Relaxed structures from a DFT study of an O vacancy near the interface of orthorhombic Hf0.5Zr0.5O2(100) on amorphous SiO2

They can include metastable forms and reference structures, such as a clean host or a free molecule. Learned potentials proposed many of the starting structures, and made any amorphous part.

A periodic cell (Hf25O173Si37Zr25, charge +1, net moment 1 μB), relaxed in r2SCAN:
260
Lattice="11.3069 0 0 0.0483 11.343 0 0 0 25.8547" pbc="T T T"
O 9.704 8.001 0.007
O 2.9 6.012 0.139
O 11.199 10.279 0.053
O 6.735 1.082 0.157
O 4.979 7.649 0.192
O 7.292 8.848 0.232
O 9.317 1.893 0.289
O 0.372 6.804 0.304
O 4.907 4.129 0.383
O 2.467 10.912 0.368
Zr 9.139 4.132 0.943
Hf 1.112 5.001 0.938
Zr 2.431 1.841 0.977
Hf 3.565 9.251 0.955
Zr 11.293 8.615 1.207
Zr 4.675 5.848 1.268
Zr 6.848 10.697 1.258
Hf 10.469 0.618 1.436
Hf 5.932 2.795 1.356
Hf 8.244 7.408 1.391
O 8.806 10.749 1.738
O 10.952 3.707 1.833
O 6.615 6.21 1.849
O 4.246 1.678 1.882
O 1.878 8.496 1.87
O 7.692 3.342 2.427
O 5.314 10.142 2.41
O 0.928 1.107 2.473
O 2.062 3.409 2.491
O 3.206 5.634 2.629
O 8.918 5.614 2.582
O 9.904 7.944 2.566
O 4.177 7.955 2.623
O 6.517 1.03 2.716
O 11.036 10.251 2.704
O 0.713 6.177 2.923
O 7.476 8.704 2.942
O 5.292 4.072 2.988
O 9.79 1.645 3.11
O 3.017 10.859 3.095
Zr 4.665 0.492 3.62
Zr 0.274 2.86 3.627
Zr 7.079 5.133 3.649
Zr 2.433 7.388 3.61
Zr 9.265 9.712 3.732
Hf 7.958 1.832 4.009
Hf 3.437 4.172 3.976
Hf 10.322 6.316 4.019
Hf 5.659 8.595 3.953
Hf 1.25 10.92 4.003
O 10.387 4.259 4.535
O 5.82 6.545 4.452
O 1.263 8.835 4.506
O 8.079 11.125 4.526
O 5.072 10.328 5.035
O 0.493 1.301 5.069
O 7.299 3.566 5.055
O 2.74 5.832 5.097
O 9.577 8.1 5.055
O 1.819 3.482 5.224
O 8.482 5.832 5.215
O 3.938 8.091 5.247
O 6.104 1.315 5.281
O 10.705 10.395 5.288
O 4.68 4.255 5.679
O 0.201 6.537 5.719
O 6.976 8.824 5.662
O 2.517 11.145 5.716
O 9.144 2.021 5.762
Zr 9.107 4.092 6.316
Zr 4.575 6.356 6.284
Zr 0.068 8.645 6.289
Zr 6.84 10.908 6.286
Zr 2.248 1.785 6.403
Hf 10.328 0.637 6.635
Hf 8.124 7.434 6.593
Hf 3.65 9.688 6.616
Hf 5.851 2.902 6.655
Hf 1.363 5.13 6.657
O 4.13 1.758 7.136
O 6.431 6.228 7.091
O 1.927 8.588 7.132
O 10.966 3.955 7.15
O 8.663 10.832 7.17
O 0.791 1.124 7.645
O 9.89 7.959 7.645
O 7.619 3.447 7.722
O 3.14 5.657 7.678
O 5.397 10.242 7.659
O 8.787 5.693 7.842
O 11.022 10.225 7.847
O 4.277 7.985 7.852
O 6.519 1.176 7.95
O 1.976 3.394 7.97
O 0.753 6.263 8.33
O 7.506 8.555 8.321
O 9.747 1.766 8.427
O 5.227 3.958 8.41
O 3.048 10.856 8.362
Zr 6.943 5.231 8.923
Zr 2.504 7.438 8.887
Zr 9.2 9.746 8.908
Zr 4.747 0.653 8.97
Zr 0.157 2.899 8.996
Hf 10.211 6.44 9.191
Hf 1.21 10.826 9.177
Hf 5.698 8.713 9.297
Hf 7.918 1.943 9.363
Hf 3.423 4.048 9.37
O 5.685 6.615 9.675
O 1.2 8.771 9.65
O 10.299 4.376 9.821
O 8.252 11.287 9.949
O 3.513 1.975 9.977
O 0.609 1.22 10.141
O 9.604 8.168 10.241
O 2.721 5.836 10.261
O 5.147 10.479 10.253
O 7.294 3.72 10.421
O 8.407 5.996 10.404
O 10.699 10.393 10.382
O 3.889 8.218 10.536
O 6.173 1.474 10.63
O 1.595 3.556 10.652
O 7.022 8.965 10.932
O 11.31 6.559 11.022
O 9.166 2.221 11.142
O 4.655 4.307 11.057
O 2.251 10.845 11.132
Zr 2.177 1.567 11.54
Zr 9.035 4.3 11.515
Zr 4.449 6.421 11.461
Zr 0.139 8.679 11.469
Hf 10.021 0.437 11.693
Zr 6.746 10.978 11.689
Hf 8.241 7.582 11.848
Hf 1.231 5.284 11.878
Hf 5.903 3.064 12.137
O 6.383 6.407 12.156
O 1.842 8.232 12.288
Hf 3.361 9.524 12.33
O 10.864 4.008 12.528
O 0.279 1.501 12.642
O 8.476 11.127 12.585
O 3.011 5.823 12.853
O 9.894 8.21 12.895
O 3.485 0.999 12.97
O 8.779 5.836 13.003
O 10.992 10.351 12.963
O 6.096 1.283 13.149
O 5.179 10.401 13.1
O 7.454 3.837 13.24
O 4.616 7.776 13.184
O 1.897 3.295 13.289
Si 0.282 2.896 13.441
O 7.29 8.326 13.527
O 4.535 3.437 13.593
Si 6.108 7.273 13.575
Si 4.805 0.515 13.801
O 0.8 5.87 13.796
Si 10.347 9.301 14.039
Si 7.816 5.182 14.164
O 2.704 9.881 14.179
Si 2.281 6.137 14.348
Si 3.166 3.52 14.411
O 6.491 6.057 14.621
O 0.318 8.724 14.825
O 11.036 2.705 14.894
O 9.216 9.625 15.143
O 2.892 4.898 15.199
O 2.553 7.46 15.204
Si 1.885 8.942 15.196
O 4.762 0.672 15.424
O 2.862 2.35 15.491
O 8.702 4.995 15.493
O 0.375 0.295 15.981
Si 11.073 1.768 16.213
Si 4.102 1.829 16.39
O 9.538 7.364 16.443
O 5.061 3.147 16.547
O 9.522 1.57 16.616
Si 9.232 8.953 16.637
Si 9.427 5.778 16.73
O 1.803 9.558 16.708
O 10.82 5.014 17.05
Si 0.567 10.502 17.159
O 0.562 2.63 17.324
O 7.505 3.071 17.331
O 7.805 9.149 17.428
O 10.471 9.689 17.403
Si 6.044 3.577 17.762
O 3.674 1.395 17.897
Si 8.709 2.169 17.875
Si 11.101 3.814 18.122
O 6.1 5.156 18.148
O 8.644 5.58 18.111
O 0.884 11.336 18.513
O 8.091 0.937 18.702
O 9.749 3.102 18.711
Si 7.1 8.915 18.898
Si 7.343 5.808 19.003
O 5.565 2.745 19.063
O 5.488 9.082 19.181
O 0.695 4.335 19.33
O 7.315 7.378 19.302
Si 4.258 1.844 19.364
O 1.323 6.906 19.691
O 7.835 9.939 19.911
Si 8.47 0.052 19.994
Si 0.341 10.954 19.988
O 0.574 9.375 20.089
O 10.096 11.262 20.116
O 4.716 0.529 20.159
O 3.303 2.653 20.417
O 7.485 5.044 20.414
Si 1.182 5.44 20.369
O 3.112 8.753 20.418
Si 1.583 8.242 20.576
Si 4.72 8.804 20.604
O 2.632 5.09 20.961
O 1.028 0.444 21.146
O 5.092 4.364 21.215
O 7.984 0.853 21.284
O 5.217 7.438 21.328
Si 3.584 3.902 21.449
O 0.175 5.539 21.642
Si 4.711 0.153 21.738
Si 6.603 4.604 21.688
O 5.107 9.93 21.711
O 1.119 7.938 22.108
O 7.239 3.245 22.264
O 3.288 0.39 22.413
Si 7.251 1.651 22.439
Si 1.718 0.644 22.575
O 5.757 1.056 22.578
O 6.535 5.762 22.825
Si 0.469 6.621 22.815
Si 5.498 7.007 22.864
O 3.413 3.664 23.055
O 1.437 2.119 23.188
O 4.119 6.658 23.626
O 10.425 6.789 23.68
O 6.206 8.208 23.72
O 1.23 10.916 23.684
O 8.113 1.397 23.794
O 1.626 6.169 23.843
Si 2.55 2.846 24.157
Si 2.848 6.911 24.618
O 3.354 1.743 25.016
O 2.688 8.45 25.111
Si 5.923 8.677 25.217
Si 7.94 1.915 25.284
Si 10.215 6.462 25.264
Si 1.148 11.106 25.268
O 1.899 3.581 25.517
O 10.714 4.814 25.527
O 7.459 3.421 25.644
O 5.236 10.098 25.608
O 0.611 1.23 25.801
O 8.666 5.909 25.814

A periodic cell (Hf25O173Si37Zr25, charge +2), relaxed in r2SCAN:
260
Lattice="11.3069 0 0 0.0483 11.343 0 0 0 25.8547" pbc="T T T"
O 9.719 8.011 0.006
O 6.721 1.104 0.115
O 2.918 6.006 0.115
O 11.207 10.299 0.068
O 4.997 7.638 0.157
O 7.308 8.845 0.218
O 9.315 1.894 0.296
O 0.39 6.82 0.303
O 4.927 4.133 0.359
O 2.489 10.904 0.356
Zr 9.158 4.141 0.94
Hf 1.129 5.015 0.937
Hf 3.553 9.199 0.859
Zr 2.443 1.852 1.007
Zr 4.699 5.848 1.239
Zr 11.289 8.627 1.211
Zr 6.884 10.715 1.196
Hf 10.476 0.628 1.438
Hf 5.946 2.814 1.357
Hf 8.26 7.413 1.388
O 8.818 10.74 1.714
O 10.965 3.716 1.845
O 6.628 6.228 1.845
O 1.884 8.531 1.861
O 4.22 1.803 2.063
O 7.68 3.365 2.428
O 5.371 10.152 2.404
O 0.928 1.128 2.498
O 2.065 3.446 2.501
O 6.561 1.033 2.642
O 8.934 5.617 2.586
O 3.197 5.701 2.59
O 4.186 8.001 2.601
O 9.91 7.957 2.572
O 11.031 10.268 2.716
O 0.72 6.215 2.927
O 5.285 4.145 2.957
O 7.491 8.681 2.954
O 9.785 1.659 3.112
O 3.013 10.952 3.115
Zr 4.752 0.385 3.552
Zr 0.277 2.867 3.638
Zr 7.093 5.146 3.644
Zr 2.437 7.44 3.601
Zr 9.257 9.713 3.74
Hf 3.433 4.269 3.927
Hf 7.954 1.839 3.998
Hf 10.332 6.329 4.024
Hf 5.679 8.558 3.954
Hf 1.234 10.939 4.021
O 5.811 6.539 4.453
O 1.281 8.876 4.521
O 8.045 11.133 4.511
O 10.435 4.274 4.561
O 7.297 3.57 5.046
O 5.068 10.291 5.03
O 0.466 1.307 5.109
O 2.709 5.833 5.074
O 9.578 8.103 5.058
O 6.028 1.33 5.215
O 1.955 3.365 5.176
O 8.487 5.829 5.215
O 3.929 8.075 5.244
O 10.689 10.399 5.295
O 4.676 4.245 5.634
O 0.205 6.554 5.726
O 6.98 8.826 5.664
O 2.562 11.213 5.692
O 9.113 2.017 5.76
Zr 9.093 4.092 6.327
Zr 4.565 6.346 6.293
Zr 0.049 8.654 6.306
Zr 6.816 10.916 6.279
Zr 2.19 1.76 6.505
Hf 8.117 7.432 6.598
Hf 3.634 9.686 6.61
Hf 10.285 0.635 6.651
Hf 5.839 2.914 6.65
Hf 1.338 5.128 6.666
O 4.111 1.786 7.108
O 10.967 3.932 7.141
O 6.421 6.223 7.083
O 1.913 8.614 7.136
O 8.634 10.819 7.158
O 9.878 7.954 7.649
O 5.373 10.245 7.646
O 0.737 1.113 7.696
O 7.603 3.452 7.721
O 3.119 5.652 7.661
O 8.781 5.687 7.841
O 4.259 7.985 7.844
O 6.498 1.182 7.913
O 10.993 10.223 7.858
O 1.944 3.392 7.991
O 0.741 6.252 8.315
O 7.489 8.539 8.319
O 3.013 10.896 8.334
O 9.715 1.772 8.424
O 5.207 3.965 8.392
Zr 6.934 5.231 8.931
Zr 2.493 7.435 8.891
Zr 9.169 9.741 8.92
Zr 4.733 0.655 8.964
Zr 0.126 2.896 9.031
Hf 10.196 6.441 9.202
Hf 1.187 10.818 9.201
Hf 5.683 8.706 9.3
Hf 7.893 1.94 9.367
Hf 3.412 4.04 9.382
O 1.182 8.763 9.648
O 5.667 6.609 9.667
O 10.282 4.379 9.822
O 8.2 11.279 9.915
O 3.488 1.969 9.964
O 0.575 1.215 10.171
O 9.589 8.166 10.244
O 5.127 10.48 10.236
O 2.707 5.831 10.254
O 7.281 3.72 10.421
O 8.396 5.994 10.405
O 10.673 10.389 10.392
O 3.874 8.213 10.525
O 6.146 1.476 10.614
O 1.582 3.55 10.664
O 7.005 8.961 10.924
O 11.299 6.553 11.02
O 9.157 2.214 11.131
O 4.641 4.3 11.052
O 2.235 10.841 11.132
Zr 9.017 4.297 11.526
Zr 4.432 6.419 11.462
Zr 0.125 8.673 11.479
Zr 2.167 1.565 11.555
Hf 10.035 0.441 11.712
Zr 6.732 10.976 11.68
Hf 1.218 5.281 11.891
Hf 8.227 7.582 11.857
Hf 5.889 3.062 12.149
O 6.366 6.406 12.153
O 1.833 8.222 12.28
Hf 3.349 9.518 12.343
O 10.852 4 12.533
O 8.468 11.121 12.558
O 0.279 1.499 12.666
O 3.003 5.816 12.855
O 9.884 8.207 12.899
O 3.482 0.995 12.968
O 8.764 5.835 13.001
O 10.989 10.343 12.97
O 6.09 1.277 13.141
O 5.172 10.398 13.092
O 7.447 3.836 13.239
O 4.601 7.777 13.178
O 1.891 3.295 13.299
Si 0.276 2.899 13.46
O 7.274 8.325 13.524
O 4.526 3.433 13.594
Si 6.093 7.27 13.576
Si 4.801 0.508 13.804
O 0.795 5.864 13.804
Si 10.346 9.293 14.049
Si 7.807 5.181 14.171
O 2.693 9.876 14.18
Si 3.161 3.512 14.425
Si 2.277 6.13 14.356
O 6.477 6.054 14.618
O 0.32 8.709 14.822
O 11.028 2.703 14.909
O 9.217 9.625 15.148
O 2.89 4.893 15.206
O 2.558 7.456 15.202
Si 1.881 8.934 15.204
O 4.76 0.663 15.423
O 2.863 2.339 15.498
O 8.699 4.996 15.49
O 0.383 0.288 15.991
Si 11.075 1.758 16.226
Si 4.104 1.818 16.399
O 9.547 7.361 16.435
O 5.064 3.136 16.546
O 9.526 1.555 16.627
Si 9.238 8.949 16.643
Si 9.434 5.776 16.727
O 1.806 9.548 16.713
O 10.825 5.005 17.041
Si 0.574 10.497 17.171
O 0.568 2.623 17.331
O 7.507 3.061 17.332
O 7.812 9.144 17.426
O 10.478 9.683 17.409
Si 6.047 3.571 17.761
O 3.682 1.385 17.908
Si 8.712 2.163 17.882
Si 11.104 3.811 18.121
O 6.105 5.152 18.135
O 8.651 5.579 18.106
O 0.904 11.321 18.526
O 8.095 0.934 18.713
O 9.753 3.103 18.711
Si 7.113 8.911 18.898
Si 7.346 5.803 18.993
O 5.566 2.747 19.067
O 5.503 9.093 19.177
O 0.705 4.337 19.322
O 7.315 7.371 19.298
Si 4.266 1.839 19.375
O 1.348 6.904 19.698
O 7.862 9.924 19.911
Si 8.487 0.041 19.995
Si 0.357 10.953 20.003
O 0.583 9.374 20.126
O 10.114 11.271 20.12
O 4.73 0.529 20.175
O 3.312 2.644 20.435
O 7.49 5.031 20.398
Si 1.182 5.436 20.367
O 3.126 8.761 20.416
Si 1.603 8.239 20.584
Si 4.735 8.806 20.595
O 2.611 5.069 21.003
O 1.046 0.453 21.159
O 5.089 4.38 21.209
O 7.994 0.831 21.292
O 5.23 7.431 21.307
Si 3.592 3.895 21.462
O 0.151 5.547 21.623
Si 6.609 4.596 21.671
O 5.125 9.918 21.716
Si 4.73 0.142 21.75
O 1.159 7.919 22.122
O 7.232 3.234 22.249
O 3.311 0.371 22.441
Si 7.263 1.643 22.433
Si 1.742 0.637 22.585
O 5.776 1.036 22.601
O 6.554 5.754 22.812
Si 0.473 6.608 22.802
Si 5.516 6.995 22.836
O 3.459 3.649 23.078
O 1.486 2.103 23.234
O 4.131 6.643 23.595
O 10.439 6.796 23.681
O 6.225 8.196 23.697
O 1.232 10.916 23.694
O 8.144 1.417 23.786
O 1.622 6.117 23.83
Si 2.602 2.84 24.186
Si 2.853 6.868 24.572
O 3.414 1.76 25.085
O 2.684 8.416 25.062
Si 5.948 8.666 25.189
Si 7.949 1.936 25.268
Si 10.235 6.472 25.262
Si 1.158 11.116 25.273
O 1.926 3.572 25.545
O 10.735 4.822 25.535
O 7.477 3.439 25.649
O 5.25 10.083 25.589
O 0.635 1.24 25.828
O 8.688 5.917 25.817

A periodic cell (Hf25O173Si37Zr25), relaxed in r2SCAN:
260
Lattice="11.3069 0 0 0.0483 11.343 0 0 0 25.8547" pbc="T T T"
O 9.693 7.995 0.009
O 11.189 10.268 0.045
O 2.884 6.011 0.149
O 6.721 1.077 0.174
O 4.959 7.654 0.216
O 7.274 8.849 0.245
O 9.303 1.885 0.281
O 0.357 6.791 0.308
O 4.881 4.122 0.403
O 2.451 10.915 0.379
Zr 9.118 4.127 0.944
Hf 1.099 4.983 0.946
Zr 2.415 1.842 0.974
Hf 3.568 9.285 1.026
Zr 11.295 8.607 1.207
Zr 4.647 5.846 1.295
Zr 6.821 10.693 1.286
Hf 10.454 0.612 1.437
Hf 5.911 2.785 1.367
Hf 8.23 7.406 1.396
O 8.793 10.748 1.748
O 4.235 1.638 1.839
O 10.923 3.698 1.828
O 6.6 6.202 1.851
O 1.873 8.471 1.873
O 7.688 3.326 2.424
O 2.027 3.416 2.444
O 5.291 10.093 2.39
O 0.919 1.098 2.458
O 3.192 5.587 2.65
O 8.901 5.612 2.58
O 4.163 7.913 2.643
O 9.901 7.936 2.564
O 11.038 10.244 2.696
O 6.473 1.027 2.753
O 0.698 6.153 2.922
O 5.294 4.046 3.004
O 7.473 8.698 2.951
O 9.781 1.63 3.107
O 3.018 10.796 3.072
Zr 0.277 2.852 3.62
Zr 2.42 7.344 3.618
Zr 4.582 0.561 3.67
Zr 7.064 5.127 3.651
Zr 9.269 9.708 3.727
Hf 7.947 1.82 4.012
Hf 3.438 4.09 4.009
Hf 10.308 6.304 4.017
Hf 5.642 8.609 3.95
Hf 1.26 10.919 3.996
O 10.356 4.245 4.52
O 5.822 6.544 4.459
O 1.248 8.812 4.496
O 8.084 11.112 4.527
O 5.063 10.345 5.033
O 0.476 1.295 5.053
O 7.288 3.56 5.054
O 2.745 5.827 5.118
O 9.567 8.094 5.055
O 1.74 3.535 5.229
O 8.473 5.828 5.218
O 6.139 1.3 5.318
O 3.937 8.094 5.251
O 10.705 10.387 5.28
O 4.673 4.261 5.703
O 0.189 6.527 5.715
O 6.96 8.818 5.667
O 2.477 11.093 5.734
O 9.145 2.017 5.764
Zr 2.302 1.796 6.31
Zr 9.105 4.082 6.305
Zr 4.57 6.361 6.277
Zr 0.074 8.637 6.272
Zr 6.847 10.896 6.287
Hf 10.353 0.638 6.62
Hf 5.841 2.887 6.647
Hf 8.12 7.431 6.588
Hf 3.651 9.684 6.616
Hf 1.371 5.134 6.656
O 6.427 6.229 7.098
O 1.929 8.563 7.127
O 4.136 1.736 7.159
O 10.956 3.97 7.155
O 8.671 10.833 7.173
O 0.807 1.127 7.62
O 9.888 7.958 7.642
O 7.614 3.442 7.719
O 3.148 5.661 7.694
O 5.403 10.239 7.666
O 8.781 5.693 7.842
O 11.031 10.218 7.834
O 4.28 7.985 7.86
O 6.524 1.167 7.973
O 1.987 3.403 7.952
O 0.753 6.269 8.339
O 7.508 8.559 8.325
O 9.753 1.767 8.426
O 5.228 3.951 8.418
O 3.06 10.827 8.379
Zr 6.938 5.228 8.912
Zr 2.503 7.442 8.883
Zr 9.21 9.747 8.893
Zr 4.746 0.648 8.971
Zr 0.173 2.894 8.963
Hf 10.209 6.436 9.181
Hf 1.211 10.84 9.151
Hf 5.699 8.715 9.294
Hf 7.922 1.942 9.353
Hf 3.419 4.054 9.357
O 1.205 8.779 9.648
O 5.687 6.617 9.681
O 10.304 4.372 9.819
O 3.519 1.978 9.983
O 8.27 11.29 9.965
O 0.616 1.224 10.13
O 9.606 8.169 10.238
O 2.722 5.839 10.266
O 5.151 10.476 10.265
O 7.295 3.719 10.42
O 8.406 5.995 10.402
O 10.706 10.396 10.37
O 3.89 8.22 10.547
O 6.179 1.472 10.639
O 1.597 3.559 10.643
O 7.024 8.966 10.939
O 11.311 6.563 11.02
O 9.161 2.224 11.149
O 4.655 4.309 11.06
O 2.255 10.85 11.131
Zr 2.178 1.569 11.527
Zr 9.041 4.299 11.501
Zr 4.454 6.42 11.458
Zr 0.142 8.685 11.454
Hf 10.009 0.436 11.677
Zr 6.75 10.978 11.691
Hf 8.244 7.58 11.839
Hf 1.232 5.286 11.865
Hf 5.906 3.064 12.125
O 6.389 6.403 12.159
O 1.839 8.243 12.294
Hf 3.362 9.527 12.314
O 10.866 4.013 12.523
O 0.273 1.502 12.633
O 8.478 11.129 12.597
O 3.008 5.828 12.85
O 9.895 8.211 12.89
O 3.481 1.008 12.972
O 8.785 5.834 13.001
O 10.99 10.355 12.954
O 5.175 10.404 13.102
O 6.095 1.286 13.155
O 7.453 3.835 13.241
O 4.62 7.771 13.19
O 1.897 3.297 13.282
Si 0.282 2.897 13.427
O 7.296 8.322 13.53
O 4.538 3.442 13.595
Si 6.114 7.271 13.574
Si 4.8 0.519 13.797
O 0.795 5.875 13.789
Si 10.343 9.306 14.026
Si 7.819 5.18 14.156
O 2.707 9.885 14.177
Si 2.275 6.143 14.339
Si 3.164 3.527 14.4
O 6.498 6.057 14.624
O 0.311 8.739 14.828
O 11.042 2.713 14.886
O 9.21 9.625 15.136
O 2.887 4.904 15.193
O 2.541 7.464 15.205
Si 1.881 8.95 15.187
O 4.756 0.675 15.423
O 2.859 2.362 15.488
O 8.703 4.993 15.492
O 0.37 0.303 15.973
Si 11.075 1.778 16.203
Si 4.097 1.834 16.382
O 9.528 7.365 16.448
O 9.523 1.583 16.609
O 5.06 3.149 16.551
Si 9.223 8.956 16.628
Si 9.42 5.778 16.728
O 1.796 9.567 16.705
O 10.817 5.021 17.057
Si 0.556 10.509 17.15
O 0.562 2.639 17.319
O 7.504 3.068 17.34
O 7.797 9.153 17.424
O 10.46 9.696 17.396
Si 6.041 3.571 17.767
O 3.664 1.4 17.889
Si 8.714 2.169 17.874
Si 11.101 3.818 18.123
O 8.636 5.572 18.11
O 6.095 5.149 18.16
O 0.808 0.009 18.503
O 8.107 0.931 18.699
O 9.752 3.102 18.713
Si 7.093 8.913 18.895
Si 7.34 5.805 19.008
O 5.564 2.731 19.063
O 5.48 9.068 19.183
O 0.691 4.335 19.335
O 7.317 7.377 19.296
Si 4.249 1.839 19.358
O 1.322 6.902 19.692
O 7.82 9.941 19.909
Si 8.466 0.048 19.999
Si 0.335 10.95 19.981
O 4.695 0.516 20.146
O 0.587 9.373 20.051
O 10.088 11.238 20.137
O 3.3 2.653 20.41
O 7.483 5.053 20.424
Si 1.184 5.438 20.375
O 3.111 8.742 20.433
Si 1.577 8.24 20.574
Si 4.72 8.797 20.614
O 2.641 5.09 20.948
O 1.026 0.431 21.14
O 5.094 4.354 21.213
O 7.975 0.859 21.281
O 5.22 7.436 21.344
Si 3.583 3.899 21.447
Si 4.699 0.152 21.729
Si 6.6 4.607 21.698
O 0.185 5.538 21.652
O 5.114 9.933 21.708
O 1.083 7.953 22.096
O 7.245 3.249 22.265
O 3.277 0.378 22.403
Si 7.241 1.654 22.44
Si 1.708 0.638 22.575
O 5.739 1.074 22.553
O 6.523 5.76 22.837
Si 0.462 6.63 22.824
Si 5.488 7.009 22.888
O 3.4 3.662 23.047
O 1.424 2.121 23.162
O 4.108 6.664 23.641
O 10.412 6.785 23.682
O 6.194 8.209 23.741
O 1.223 10.915 23.684
O 8.084 1.384 23.799
O 1.627 6.202 23.844
Si 2.529 2.844 24.148
Si 2.841 6.935 24.647
O 3.328 1.733 24.994
O 2.682 8.47 25.135
Si 5.898 8.68 25.24
Si 7.92 1.906 25.293
Si 10.201 6.455 25.271
Si 1.139 11.099 25.272
O 1.878 3.585 25.494
O 10.694 4.807 25.522
O 7.437 3.413 25.64
O 5.219 10.106 25.611
O 0.593 1.226 25.789
O 8.648 5.907 25.813
